Relaxed crystal structures

Ti2Fe4GeSi (P4/mmm), relaxed in PBEsol:
{"group": "P4/mmm", "cell": {"a": 4.008, "c": 5.674}, "sites": [["Ge", "1a", 0, 0, 0], ["Si", "1d", 0.5, 0.5, 0.5], ["Ti", "1c", 0.5, 0.5, 0], ["Ti", "1b", 0, 0, 0.5], ["Fe", "4i", 0, 0.5, 0.2543]]}

Ti2Fe4GeSi (P4/mmm), relaxed in r2SCAN:
{"group": "P4/mmm", "cell": {"a": 4.02, "c": 5.691}, "sites": [["Ge", "1a", 0, 0, 0], ["Si", "1d", 0.5, 0.5, 0.5], ["Ti", "1c", 0.5, 0.5, 0], ["Ti", "1b", 0, 0, 0.5], ["Fe", "4i", 0, 0.5, 0.2544]]}

Be2GeCN4 (I-4), relaxed in r2SCAN:
{"group": "I-4", "cell": {"a": 3.973, "c": 7.753}, "sites": [["Be", "2a", 0, 0, 0], ["Be", "2c", 0, 0.5, 0.25], ["Ge", "2b", 0, 0, 0.5], ["C", "2d", 0, 0.5, 0.75], ["N", "8g", 0.268, 0.2071, 0.1388]]}

Be2GeSiN4 (Pmc21), relaxed in r2SCAN:
{"group": "Pmc2_1", "cell": {"a": 5.852, "b": 5.03, "c": 9.517}, "sites": [["Ge", "2a", 0, 0.6599, 0], ["Si", "2b", 0.5, 0.6555, 0.0007], ["Be", "4c", 0.2496, 0.1647, 0.0006], ["N", "2a", 0, 0.6694, 0.1952], ["N", "2b", 0.5, 0.6519, 0.1846], ["N", "4c", 0.2384, 0.1698, 0.1867], ["Si", "2a", 0, -0.0001, 0.2501], ["Ge", "2b", 0.5, -0.0004, 0.2508], ["Be", "4c", 0.2497, 0.4998, 0.2497], ["N", "2a", 0, 0.991, 0.4336], ["N", "2b", 0.5, 0.0099, 0.4471], ["N", "4c", 0.261, 0.5105, 0.4356]]}
